Relaxed structures from a DFT study of Tl on Si's site at the coherent twin boundary on (111) in Si (Fd-3m)

They can include metastable forms, forms that only their symmetry keeps from distorting, and reference structures, such as a clean host or a free molecule. Many lattices were held, and may come from another functional. Learned potentials proposed many of the starting structures, and made any amorphous part.

A periodic cell with the fault and a point defect at one site (287 Si and 1 Tl atoms, charge -1), relaxed in r2SCAN:
288
Lattice="11.54 -6.6626 0 0 13.3252 0 0 0 37.7229" pbc="T T T"
Si 5.757 -3.325 2.324
Si 9.615 -3.334 2.338
Si -0.001 0 2.347
Si 3.844 0.001 2.338
Si 7.692 0 2.34
Si 1.923 3.329 2.338
Si 5.781 3.338 2.324
Si 9.618 3.332 2.338
Si -0.001 6.649 2.324
Si 3.846 6.662 2.34
Si 7.694 6.664 2.338
Si 1.92 9.994 2.338
Si 7.677 -4.433 3.1
Si 1.923 -1.111 3.134
Si 5.767 -1.108 3.124
Si 9.616 -1.114 3.124
Si -0.001 2.221 3.134
Si 3.862 2.23 3.1
Si 7.696 2.222 3.124
Si 1.923 5.549 3.124
Si 5.772 5.554 3.124
Si 9.616 5.552 3.134
Si -0.001 8.865 3.1
Si 3.843 8.885 3.124
Si 7.677 -4.433 5.446
Si 3.861 2.23 5.446
Si 11.538 2.203 5.446
Si 11.539 -4.446 5.492
Si 1.919 -1.109 5.492
Si 5.767 -1.108 5.48
Si 9.614 -1.113 5.48
Si 7.695 2.221 5.48
Si 1.923 5.549 5.48
Si 5.77 5.555 5.48
Si 9.618 5.554 5.492
Si 3.842 8.884 5.48
Si 9.583 -5.534 6.243
Si 1.954 1.129 6.243
Si -0.001 11.067 6.243
Si 3.844 -2.22 6.268
Si 7.687 -2.221 6.262
Si 5.771 1.115 6.262
Si 9.618 1.106 6.262
Si -0.001 4.44 6.268
Si 3.85 4.441 6.262
Si 7.693 4.442 6.268
Si 1.919 7.769 6.262
Si 5.766 7.777 6.262
Si 9.476 -5.472 8.566
Si 3.832 -2.214 8.624
Si 7.668 -2.198 8.62
Si 11.538 -2.236 8.624
Si 5.801 1.119 8.62
Si 9.606 1.077 8.62
Si 2.06 1.19 8.567
Si 11.538 4.281 8.566
Si 7.705 4.449 8.624
Si 3.869 4.465 8.62
Si 1.93 7.74 8.62
Si 5.735 7.781 8.62
Si 9.577 -3.304 9.394
Si 3.888 0.019 9.395
Si 7.691 0 9.403
Si 11.538 -0.013 9.4
Si 5.78 3.338 9.4
Si 9.61 3.284 9.395
Si 1.96 3.359 9.395
Si 3.845 6.662 9.403
Si 7.649 6.682 9.394
Tl 11.538 6.662 9.418
Si 1.926 9.947 9.394
Si 5.757 10 9.4
Si 5.767 -3.33 11.777
Si 9.613 -3.341 11.774
Si 3.838 0.006 11.774
Si 7.692 0 11.78
Si 11.539 -0.002 11.777
Si 1.924 3.322 11.774
Si 5.77 3.332 11.777
Si 9.624 3.334 11.774
Si 3.845 6.663 11.78
Si 7.699 6.668 11.774
Si 1.913 9.997 11.774
Si 11.538 -6.663 11.963
Si 3.841 -2.219 12.559
Si 7.695 -2.224 12.565
Si 11.538 -2.226 12.559
Si 1.931 1.116 12.613
Si 5.764 1.109 12.566
Si 9.616 1.114 12.566
Si 3.842 4.439 12.566
Si 7.696 4.444 12.559
Si 11.538 4.43 12.613
Si 1.921 7.777 12.566
Si 5.772 7.772 12.565
Si 9.605 7.778 12.613
Si 3.843 -2.219 14.916
Si 7.69 -2.221 14.922
Si 5.77 1.114 14.922
Si 9.618 1.108 14.922
Si -0.001 4.439 14.916
Si 3.849 4.441 14.922
Si 7.695 4.444 14.916
Si 1.921 7.771 14.922
Si 5.768 7.776 14.922
Si 9.592 -5.539 14.951
Si 1.946 1.124 14.952
Si -0.001 11.077 14.952
Si 7.678 -4.433 15.733
Si 1.922 -1.11 15.708
Si 5.767 -1.109 15.703
Si 9.616 -1.113 15.703
Si -0.001 2.22 15.708
Si 3.861 2.23 15.733
Si 7.695 2.222 15.703
Si 1.923 5.549 15.703
Si 5.771 5.554 15.703
Si 9.617 5.553 15.708
Si -0.001 8.866 15.733
Si 3.843 8.885 15.703
Si 7.683 -4.435 18.08
Si 1.925 -1.111 18.062
Si 5.769 -1.109 18.06
Si 9.617 -1.112 18.06
Si 0 2.223 18.062
Si 3.857 2.227 18.08
Si 7.695 2.222 18.06
Si 1.923 5.551 18.06
Si 5.772 5.553 18.06
Si 9.615 5.552 18.062
Si 0 8.872 18.08
Si 3.845 8.885 18.06
Si 0 0 18.845
Si 7.693 0 18.845
Si 3.846 6.663 18.845
Si 5.762 -3.326 18.858
Si 9.616 -3.331 18.85
Si 3.847 0.001 18.85
Si 1.924 3.332 18.85
Si 5.778 3.336 18.858
Si 9.617 3.331 18.85
Si 0 6.654 18.857
Si 7.692 6.664 18.85
Si 1.923 9.993 18.85
Si 5.766 -3.328 21.21
Si 9.617 -3.33 21.204
Si 0.001 0.001 21.2
Si 3.848 0.001 21.204
Si 7.694 0.001 21.201
Si 1.924 3.333 21.204
Si 5.775 3.335 21.21
Si 9.617 3.332 21.204
Si 0.001 6.658 21.209
Si 3.847 6.663 21.201
Si 7.693 6.663 21.204
Si 1.925 9.995 21.204
Si 9.617 -5.552 21.987
Si 3.845 -2.219 21.994
Si 7.693 -2.219 21.988
Si 1.924 1.111 21.988
Si 5.771 1.111 21.988
Si 9.617 1.11 21.988
Si 0 4.44 21.994
Si 3.848 4.443 21.988
Si 7.696 4.444 21.994
Si 1.924 7.773 21.988
Si 5.769 7.774 21.988
Si 0 11.105 21.987
Si 9.618 -5.552 24.342
Si 3.846 -2.22 24.346
Si 7.694 -2.22 24.343
Si 1.924 1.111 24.342
Si 5.771 1.111 24.343
Si 9.617 1.111 24.343
Si 0.001 4.441 24.346
Si 3.848 4.443 24.343
Si 7.695 4.443 24.346
Si 1.925 7.773 24.343
Si 5.771 7.774 24.343
Si 0.001 11.105 24.342
Si 7.694 -4.441 25.126
Si 1.923 -1.109 25.129
Si 5.771 -1.11 25.128
Si 9.617 -1.11 25.128
Si 0.001 2.22 25.129
Si 3.847 2.221 25.126
Si 7.694 2.221 25.128
Si 1.924 5.553 25.128
Si 5.771 5.553 25.128
Si 9.618 5.553 25.129
Si 0.001 8.884 25.126
Si 3.847 8.884 25.128
Si 7.695 -4.441 27.479
Si 1.924 -1.11 27.48
Si 5.771 -1.11 27.48
Si 9.618 -1.11 27.48
Si 0.001 2.221 27.48
Si 3.848 2.221 27.479
Si 7.695 2.221 27.48
Si 1.925 5.553 27.48
Si 5.771 5.553 27.48
Si 9.618 5.553 27.48
Si 0.001 8.884 27.479
Si 3.848 8.884 27.48
Si 5.772 -3.331 28.268
Si 9.618 -3.331 28.268
Si 0.001 0 28.268
Si 3.848 0.001 28.268
Si 7.694 0 28.268
Si 1.925 3.332 28.268
Si 5.771 3.332 28.268
Si 9.618 3.332 28.268
Si 0.001 6.663 28.268
Si 3.848 6.663 28.268
Si 7.694 6.663 28.268
Si 1.924 9.994 28.268
Si 5.772 -3.331 30.641
Si 9.618 -3.331 30.641
Si 0.001 0 30.639
Si 3.848 0 30.641
Si 7.694 0 30.64
Si 1.925 3.332 30.641
Si 5.77 3.331 30.641
Si 9.618 3.331 30.641
Si 0.001 6.664 30.641
Si 3.848 6.663 30.64
Si 7.694 6.663 30.641
Si 1.924 9.994 30.641
Si 7.695 -4.442 31.43
Si 1.924 -1.11 31.428
Si 5.772 -1.11 31.429
Si 9.618 -1.11 31.429
Si 0.001 2.22 31.428
Si 3.848 2.221 31.43
Si 7.694 2.221 31.429
Si 1.925 5.553 31.429
Si 5.771 5.553 31.429
Si 9.619 5.553 31.428
Si 0.001 8.884 31.43
Si 3.848 8.884 31.429
Si 7.694 -4.442 33.783
Si 1.922 -1.11 33.779
Si 5.771 -1.11 33.781
Si 9.617 -1.11 33.781
Si 0 2.219 33.779
Si 3.847 2.221 33.783
Si 7.694 2.221 33.781
Si 1.924 5.552 33.781
Si 5.77 5.552 33.781
Si 9.619 5.553 33.779
Si 0 8.884 33.783
Si 3.847 8.883 33.781
Si 9.618 -5.552 34.568
Si 3.845 -2.22 34.561
Si 7.694 -2.22 34.567
Si 1.923 1.11 34.568
Si 5.771 1.11 34.567
Si 9.617 1.111 34.567
Si 0.001 4.44 34.561
Si 3.847 4.442 34.567
Si 7.696 4.443 34.561
Si 1.924 7.773 34.567
Si 5.771 7.773 34.567
Si 0.001 11.105 34.568
Si 9.617 -5.553 36.922
Si 3.842 -2.219 36.913
Si 7.693 -2.221 36.921
Si 1.922 1.11 36.922
Si 5.77 1.11 36.921
Si 9.616 1.11 36.921
Si 0 4.436 36.912
Si 3.847 4.442 36.921
Si 7.698 4.444 36.913
Si 1.923 7.773 36.921
Si 5.77 7.773 36.921
Si 0 11.105 36.923
Si 5.763 -3.327 37.696
Si 9.618 -3.332 37.706
Si 0 0 37.713
Si 3.846 -0.001 37.706
Si 7.693 0 37.708
Si 1.922 3.331 37.706
Si 5.777 3.335 37.696
Si 9.616 3.332 37.706
Si 0 6.655 37.696
Si 3.847 6.663 37.708
Si 7.694 6.662 37.706
Si 1.924 9.995 37.706

A periodic cell with the fault and a point defect at one site (287 Si and 1 Tl atoms, charge -1), relaxed in r2SCAN:
288
Lattice="11.54 -6.6626 0 0 13.3252 0 0 0 37.7229" pbc="T T T"
Si 5.768 -3.331 2.341
Si 9.601 -3.323 2.311
Si -0.001 0 2.339
Si 3.846 0 2.339
Si 7.692 0.001 2.341
Si 11.539 -0.002 2.341
Si 1.922 3.331 2.339
Si 5.784 3.34 2.311
Si 9.617 3.331 2.341
Si 3.846 6.661 2.341
Si 7.693 6.663 2.341
Si 1.923 9.976 2.311
Si 7.693 -4.44 3.124
Si 11.515 -4.428 3.095
Si 5.769 -1.11 3.128
Si 9.614 -1.112 3.124
Si 3.87 2.235 3.095
Si 7.692 2.223 3.124
Si 1.923 5.551 3.128
Si 5.771 5.55 3.124
Si 9.616 5.552 3.129
Si 0.002 8.883 3.124
Si 3.844 8.883 3.124
Si 1.923 12.186 3.095
Si 11.525 -4.435 5.437
Si 3.858 2.228 5.436
Si 1.922 12.199 5.436
Si 7.699 -4.446 5.483
Si 5.771 -1.112 5.487
Si 9.622 -1.115 5.483
Si 7.685 2.217 5.483
Si 5.762 5.547 5.483
Si 1.922 5.554 5.486
Si 9.613 5.55 5.487
Si -0.001 8.89 5.483
Si 3.845 8.89 5.483
Si 1.922 1.11 6.077
Si 9.623 -5.555 6.273
Si 3.844 -2.214 6.273
Si 7.697 -2.224 6.269
Si 5.761 1.108 6.273
Si 9.615 1.11 6.259
Si 0.004 4.436 6.272
Si 3.84 4.436 6.273
Si 7.687 4.439 6.27
Si 1.922 7.778 6.269
Si 5.769 7.773 6.259
Si 0.001 11.111 6.273
Si 7.701 -2.227 8.627
Si 11.532 -2.179 8.634
Tl 1.922 1.109 8.601
Si 5.808 1.094 8.634
Si 9.615 1.109 8.614
Si 7.681 4.435 8.627
Si 11.504 4.414 8.634
Si 3.851 4.483 8.634
Si 1.922 7.784 8.627
Si 5.768 7.772 8.614
Si 9.575 7.756 8.634
Si 3.878 11.077 8.634
Si 9.626 -3.339 9.408
Si 7.725 -0.006 9.401
Si 11.527 0.031 9.401
Si 5.756 3.324 9.409
Si 9.593 3.304 9.401
Si 3.857 6.693 9.401
Si 7.658 6.656 9.401
Si 1.921 10.007 9.409
Si 5.79 9.967 9.401
Si 3.985 -0.082 9.467
Si 1.921 3.492 9.467
Si 11.398 6.581 9.467
Si 9.62 -3.335 11.786
Si 3.872 -0.016 11.809
Si 7.696 -0.002 11.779
Si 11.537 0.004 11.779
Si 5.763 3.328 11.787
Si 9.612 3.327 11.778
Si 1.922 3.362 11.809
Si 11.511 6.646 11.809
Si 3.846 6.666 11.779
Si 7.688 6.661 11.778
Si 1.922 9.999 11.787
Si 5.771 9.99 11.779
Si 1.922 1.109 12.539
Si 7.694 -2.223 12.567
Si 11.534 -2.213 12.587
Si 5.778 1.109 12.587
Si 9.615 1.11 12.572
Si 7.689 4.439 12.568
Si 11.532 4.432 12.587
Si 3.849 4.45 12.587
Si 1.921 7.775 12.567
Si 5.768 7.772 12.571
Si 9.605 7.771 12.587
Si 3.851 11.095 12.587
Si 7.692 -2.221 14.923
Si 11.531 -2.216 14.934
Si 1.922 1.11 14.898
Si 5.778 1.114 14.934
Si 9.616 1.11 14.926
Si 3.853 4.447 14.934
Si 7.693 4.442 14.923
Si 11.538 4.432 14.934
Si 1.922 7.772 14.923
Si 5.769 7.773 14.926
Si 9.607 7.777 14.934
Si 3.846 11.095 14.934
Si 7.687 -4.439 15.717
Si 1.922 -1.108 15.702
Si 5.769 -1.111 15.709
Si 9.61 -1.108 15.717
Si 0.001 2.219 15.702
Si 3.843 2.219 15.702
Si 7.697 2.224 15.717
Si 1.922 5.552 15.709
Si 5.774 5.554 15.717
Si 9.615 5.551 15.71
Si -0.001 8.877 15.717
Si 3.845 8.877 15.717
Si 7.69 -4.44 18.069
Si 1.923 -1.109 18.058
Si 5.77 -1.11 18.064
Si 9.613 -1.109 18.069
Si 0.001 2.22 18.058
Si 3.845 2.22 18.058
Si 7.696 2.223 18.069
Si 1.923 5.552 18.064
Si 5.773 5.554 18.069
Si 9.616 5.552 18.064
Si 0 8.88 18.069
Si 3.846 8.88 18.069
Si 9.617 -3.332 18.848
Si 0 0 18.846
Si 3.846 0 18.846
Si 1.923 3.33 18.846
Si 5.768 3.331 18.848
Si 1.923 9.995 18.847
Si 5.767 -3.33 18.853
Si 7.691 0.001 18.853
Si 9.618 3.332 18.853
Si -0.001 6.66 18.853
Si 3.846 6.66 18.853
Si 7.695 6.664 18.853
Si 5.769 -3.33 21.206
Si 9.618 -3.331 21.202
Si 0.001 0.001 21.201
Si 3.847 0.001 21.201
Si 7.693 0.001 21.206
Si 1.924 3.331 21.201
Si 5.77 3.331 21.202
Si 9.618 3.332 21.206
Si 0.001 6.662 21.206
Si 3.847 6.662 21.206
Si 7.695 6.664 21.206
Si 1.924 9.995 21.202
Si 9.618 -5.552 21.989
Si 3.846 -2.22 21.989
Si 7.694 -2.221 21.988
Si 1.924 1.111 21.987
Si 5.769 1.111 21.989
Si 9.617 1.111 21.989
Si 0.001 4.441 21.989
Si 3.846 4.441 21.989
Si 7.693 4.442 21.988
Si 1.924 7.774 21.988
Si 5.77 7.773 21.989
Si 0.001 11.106 21.989
Si 9.619 -5.551 24.342
Si 3.848 -2.22 24.342
Si 7.695 -2.22 24.342
Si 1.925 1.111 24.341
Si 5.771 1.111 24.342
Si 9.618 1.111 24.343
Si 0.002 4.442 24.342
Si 3.848 4.442 24.342
Si 7.694 4.442 24.342
Si 1.925 7.774 24.342
Si 5.771 7.774 24.343
Si 0.002 11.106 24.342
Si 7.695 -4.441 25.127
Si 1.924 -1.11 25.127
Si 5.771 -1.11 25.126
Si 9.618 -1.11 25.127
Si 0.001 2.221 25.127
Si 3.847 2.221 25.127
Si 7.694 2.221 25.127
Si 1.924 5.553 25.126
Si 5.771 5.552 25.127
Si 9.617 5.553 25.127
Si 0.001 8.885 25.127
Si 3.847 8.884 25.126
Si 7.696 -4.441 27.478
Si 1.925 -1.109 27.478
Si 5.772 -1.109 27.478
Si 9.619 -1.11 27.478
Si 0.002 2.222 27.479
Si 3.848 2.222 27.478
Si 7.695 2.222 27.478
Si 1.925 5.553 27.478
Si 5.772 5.553 27.478
Si 9.619 5.553 27.478
Si 0.002 8.885 27.478
Si 3.848 8.885 27.478
Si 5.772 -3.331 28.266
Si 9.619 -3.331 28.267
Si 0.002 0.001 28.266
Si 3.848 0.001 28.266
Si 7.695 0.001 28.266
Si 1.925 3.332 28.266
Si 5.771 3.332 28.268
Si 9.618 3.332 28.266
Si 0.002 6.664 28.266
Si 3.848 6.664 28.266
Si 7.695 6.663 28.266
Si 1.925 9.995 28.267
Si 5.772 -3.331 30.639
Si 9.619 -3.33 30.641
Si 0.003 0.002 30.639
Si 3.847 0.002 30.639
Si 7.695 0.001 30.639
Si 1.925 3.331 30.639
Si 5.772 3.332 30.641
Si 9.619 3.332 30.639
Si 0.002 6.664 30.639
Si 3.849 6.664 30.639
Si 7.695 6.664 30.639
Si 1.925 9.995 30.64
Si 7.695 -4.441 31.428
Si 1.925 -1.109 31.429
Si 5.771 -1.109 31.424
Si 9.619 -1.109 31.428
Si 0.002 2.222 31.429
Si 3.848 2.222 31.429
Si 7.696 2.222 31.428
Si 1.925 5.552 31.424
Si 5.772 5.554 31.428
Si 9.62 5.554 31.424
Si 0.002 8.884 31.428
Si 3.849 8.884 31.428
Si 7.694 -4.441 33.78
Si 1.924 -1.109 33.782
Si 5.768 -1.108 33.774
Si 9.617 -1.109 33.78
Si 0.001 2.221 33.782
Si 3.847 2.221 33.782
Si 7.695 2.222 33.78
Si 1.924 5.55 33.774
Si 5.772 5.553 33.78
Si 9.62 5.554 33.774
Si 0.001 8.883 33.78
Si 3.848 8.883 33.78
Si 9.617 -5.552 34.564
Si 3.849 -2.22 34.564
Si 7.69 -2.218 34.558
Si 1.925 1.111 34.569
Si 5.772 1.111 34.564
Si 9.618 1.111 34.567
Si 0.001 4.443 34.564
Si 3.848 4.443 34.564
Si 7.699 4.445 34.558
Si 1.925 7.769 34.558
Si 5.771 7.774 34.567
Si 0.001 11.105 34.564
Si 9.616 -5.552 36.918
Si 3.847 -2.221 36.918
Si 7.685 -2.216 36.91
Si 1.923 1.111 36.924
Si 5.771 1.111 36.918
Si 9.617 1.11 36.922
Si -0.001 4.442 36.918
Si 3.847 4.442 36.918
Si 7.701 4.446 36.91
Si 1.923 7.764 36.91
Si 5.77 7.773 36.922
Si 0 11.104 36.918
Si 5.769 -3.33 37.707
Si 9.607 -3.325 37.687
Si 3.849 -0.001 37.707
Si 7.693 0.001 37.707
Si 1.924 3.334 37.707
Si 5.781 3.338 37.687
Si 9.618 3.332 37.707
Si 0 6.662 37.707
Si 3.847 6.662 37.707
Si 7.695 6.663 37.707
Si 11.538 6.662 37.707
Si 1.924 9.982 37.687

A periodic cell with the fault and a point defect at one site (287 Si and 1 Tl atoms, charge -1), relaxed in r2SCAN:
288
Lattice="11.54 -6.6626 0 0 13.3252 0 0 0 37.7229" pbc="T T T"
Si 9.598 -3.321 2.301
Si 3.843 0.002 2.35
Si 7.691 0.002 2.34
Si 11.537 -0.003 2.34
Si 1.922 3.327 2.35
Si 5.787 3.341 2.301
Si 9.619 3.331 2.34
Si 3.848 6.659 2.34
Si 7.694 6.665 2.34
Si 1.922 9.973 2.302
Si 5.766 9.993 2.34
Si 0.002 0.002 2.35
Si 7.691 -4.438 3.122
Si 11.504 -4.422 3.097
Si 5.768 -1.11 3.127
Si 9.611 -1.112 3.123
Si 3.881 2.241 3.097
Si 7.694 2.225 3.123
Si 1.923 5.551 3.127
Si 5.774 5.551 3.123
Si 9.617 5.552 3.127
Si 0.002 8.879 3.123
Si 3.843 8.879 3.123
Si 1.923 12.174 3.097
Si 11.396 -4.36 5.421
Si 3.986 2.303 5.421
Si 1.922 12.051 5.421
Si 5.758 -1.104 5.485
Si 9.593 -1.089 5.484
Si 7.722 2.229 5.484
Si 11.53 2.191 5.484
Si 1.922 5.54 5.485
Si 5.791 5.574 5.484
Si 9.626 5.558 5.484
Si 3.853 8.853 5.484
Si 7.661 8.891 5.483
Tl 1.921 1.11 6.245
Si 7.682 -2.216 6.261
Si 11.504 -2.194 6.254
Si 5.809 1.127 6.254
Si 9.615 1.11 6.26
Si 7.702 4.447 6.261
Si 11.532 4.398 6.254
Si 3.88 4.469 6.254
Si 1.921 7.762 6.261
Si 5.769 7.773 6.26
Si 9.574 7.789 6.254
Si 3.852 11.061 6.254
Si 9.623 -5.55 8.615
Si 3.838 -2.215 8.615
Si 7.687 -2.219 8.618
Si 5.759 1.113 8.615
Si 9.615 1.111 8.616
Si 0 4.433 8.615
Si 3.842 4.433 8.615
Si 7.695 4.444 8.618
Si 1.921 7.769 8.618
Si 5.768 7.773 8.616
Si 0.004 11.111 8.615
Si 1.921 1.11 8.774
Si 9.613 -3.33 9.406
Si 3.852 -0.004 9.448
Si 7.686 0.005 9.403
Si 11.536 -0.007 9.403
Si 1.921 3.34 9.448
Si 5.77 3.332 9.407
Si 9.622 3.333 9.403
Si 3.847 6.656 9.403
Si 7.697 6.668 9.403
Si 11.531 6.659 9.448
Si 1.921 9.992 9.406
Si 5.761 9.996 9.403
Si 5.768 -3.332 11.78
Si 9.617 -3.332 11.783
Si 3.864 -0.011 11.811
Si 7.692 0 11.78
Si 11.538 0.001 11.781
Si 5.766 3.331 11.784
Si 9.615 3.331 11.78
Si 1.922 3.354 11.811
Si 3.845 6.663 11.78
Si 7.691 6.663 11.78
Si 11.519 6.652 11.811
Si 1.922 9.996 11.783
Si 7.692 -2.221 12.569
Si 11.532 -2.214 12.585
Si 1.921 1.111 12.564
Si 5.776 1.113 12.585
Si 9.614 1.111 12.569
Si 3.851 4.448 12.585
Si 7.691 4.441 12.569
Si 11.536 4.434 12.585
Si 1.921 7.774 12.569
Si 5.768 7.773 12.568
Si 9.606 7.775 12.585
Si 3.847 11.096 12.585
Si 9.61 -5.548 14.933
Si 7.692 -2.22 14.923
Si 11.533 -2.217 14.933
Si 1.922 1.111 14.917
Si 5.775 1.115 14.934
Si 9.616 1.111 14.924
Si 3.852 4.445 14.934
Si 7.693 4.443 14.924
Si 1.922 7.773 14.924
Si 5.769 7.774 14.923
Si 0 11.098 14.934
Si 3.845 11.098 14.934
Si 7.688 -4.439 15.714
Si 1.922 -1.109 15.709
Si 5.769 -1.11 15.71
Si 9.611 -1.108 15.714
Si 0 2.221 15.709
Si 3.845 2.221 15.709
Si 7.696 2.224 15.715
Si 1.922 5.553 15.71
Si 5.773 5.555 15.715
Si 9.616 5.553 15.71
Si -0.001 8.879 15.715
Si 3.845 8.879 15.715
Si 7.691 -4.44 18.067
Si 1.923 -1.11 18.063
Si 5.77 -1.11 18.064
Si 9.614 -1.109 18.067
Si 0 2.221 18.063
Si 3.846 2.221 18.063
Si 7.696 2.223 18.068
Si 1.923 5.553 18.064
Si 5.772 5.554 18.068
Si 9.616 5.553 18.064
Si 0 8.881 18.068
Si 3.846 8.881 18.068
Si 9.616 -3.331 18.849
Si 0 0 18.849
Si 3.846 0 18.849
Si 1.923 3.331 18.849
Si 5.77 3.332 18.849
Si 1.923 9.994 18.849
Si 5.768 -3.33 18.852
Si 7.691 0.001 18.852
Si 9.618 3.332 18.852
Si -0.001 6.661 18.852
Si 3.846 6.661 18.852
Si 7.694 6.664 18.852
Si 5.77 -3.331 21.205
Si 9.617 -3.331 21.203
Si 0.001 0 21.203
Si 3.847 0 21.203
Si 7.693 0 21.205
Si 1.924 3.331 21.203
Si 5.771 3.331 21.203
Si 9.618 3.332 21.205
Si 0.001 6.662 21.205
Si 3.847 6.662 21.205
Si 7.695 6.663 21.205
Si 1.924 9.994 21.203
Si 9.618 -5.552 21.989
Si 3.847 -2.221 21.989
Si 7.694 -2.221 21.989
Si 1.924 1.11 21.988
Si 5.77 1.111 21.989
Si 9.617 1.11 21.989
Si 0 4.441 21.989
Si 3.847 4.441 21.989
Si 7.694 4.442 21.989
Si 1.924 7.773 21.989
Si 5.77 7.773 21.989
Si 0.001 11.105 21.989
Si 9.618 -5.553 24.343
Si 3.848 -2.221 24.343
Si 7.695 -2.221 24.342
Si 1.925 1.11 24.342
Si 5.771 1.11 24.343
Si 9.618 1.11 24.343
Si 0.002 4.441 24.343
Si 3.848 4.441 24.343
Si 7.695 4.441 24.342
Si 1.925 7.773 24.342
Si 5.771 7.773 24.343
Si 0.002 11.104 24.343
Si 7.695 -4.442 25.127
Si 1.925 -1.111 25.127
Si 5.771 -1.111 25.127
Si 9.618 -1.111 25.127
Si 0.001 2.22 25.127
Si 3.848 2.22 25.127
Si 7.694 2.22 25.127
Si 1.925 5.552 25.127
Si 5.771 5.551 25.127
Si 9.618 5.552 25.127
Si 0.001 8.883 25.127
Si 3.848 8.883 25.127
Si 7.696 -4.442 27.478
Si 1.926 -1.111 27.478
Si 5.772 -1.111 27.479
Si 9.619 -1.112 27.479
Si 0.002 2.22 27.478
Si 3.849 2.22 27.478
Si 7.695 2.22 27.478
Si 1.925 5.551 27.479
Si 5.772 5.551 27.478
Si 9.619 5.552 27.479
Si 0.002 8.883 27.478
Si 3.849 8.883 27.478
Si 5.772 -3.332 28.266
Si 9.619 -3.332 28.268
Si 0.003 0 28.266
Si 3.848 0 28.266
Si 7.696 -0.001 28.266
Si 1.925 3.33 28.266
Si 5.772 3.33 28.268
Si 9.618 3.33 28.266
Si 0.002 6.662 28.266
Si 3.849 6.662 28.266
Si 7.695 6.662 28.266
Si 1.925 9.993 28.268
Si 5.772 -3.332 30.639
Si 9.619 -3.333 30.641
Si 0.004 0 30.638
Si 3.847 0 30.638
Si 7.696 -0.001 30.639
Si 1.925 3.329 30.638
Si 5.771 3.33 30.641
Si 9.618 3.33 30.639
Si 0.002 6.662 30.639
Si 3.849 6.662 30.639
Si 7.695 6.662 30.639
Si 1.925 9.994 30.641
Si 7.695 -4.443 31.428
Si 1.926 -1.111 31.43
Si 5.77 -1.11 31.422
Si 9.619 -1.111 31.428
Si 0.003 2.22 31.43
Si 3.848 2.22 31.43
Si 7.696 2.22 31.428
Si 1.926 5.549 31.422
Si 5.772 5.552 31.428
Si 9.621 5.552 31.422
Si 0.002 8.883 31.428
Si 3.849 8.883 31.428
Si 7.694 -4.442 33.781
Si 1.924 -1.11 33.783
Si 5.766 -1.109 33.772
Si 9.617 -1.111 33.781
Si 0.002 2.219 33.783
Si 3.847 2.219 33.783
Si 7.695 2.22 33.781
Si 1.924 5.546 33.772
Si 5.771 5.552 33.781
Si 9.622 5.554 33.772
Si 0.001 8.882 33.781
Si 3.848 8.882 33.781
Si 9.618 -5.554 34.565
Si 3.848 -2.221 34.565
Si 7.687 -2.218 34.555
Si 1.925 1.109 34.572
Si 5.771 1.109 34.565
Si 9.618 1.11 34.567
Si 0.002 4.441 34.565
Si 3.847 4.441 34.565
Si 7.702 4.445 34.554
Si 1.925 7.764 34.555
Si 5.771 7.772 34.567
Si 0.001 11.104 34.565
Si 9.618 -5.551 36.919
Si 7.68 -2.214 36.904
Si 1.923 1.11 36.928
Si 5.768 1.111 36.919
Si 9.617 1.11 36.922
Si -0.001 4.439 36.919
Si 3.847 4.439 36.919
Si 7.706 4.448 36.904
Si 1.923 7.757 36.905
Si 5.77 7.772 36.922
Si 0.002 11.104 36.919
Si 3.844 11.104 36.919
Si 5.767 -3.331 37.706
Si 9.599 -3.322 37.68
Si 0 -0.001 37.715
Si 3.847 -0.001 37.715
Si 7.691 0.002 37.706
Si 1.924 3.331 37.715
Si 5.788 3.341 37.68
Si 9.62 3.332 37.706
Si 0 6.658 37.706
Si 3.848 6.659 37.706
Si 7.696 6.664 37.706
Si 1.923 9.973 37.68
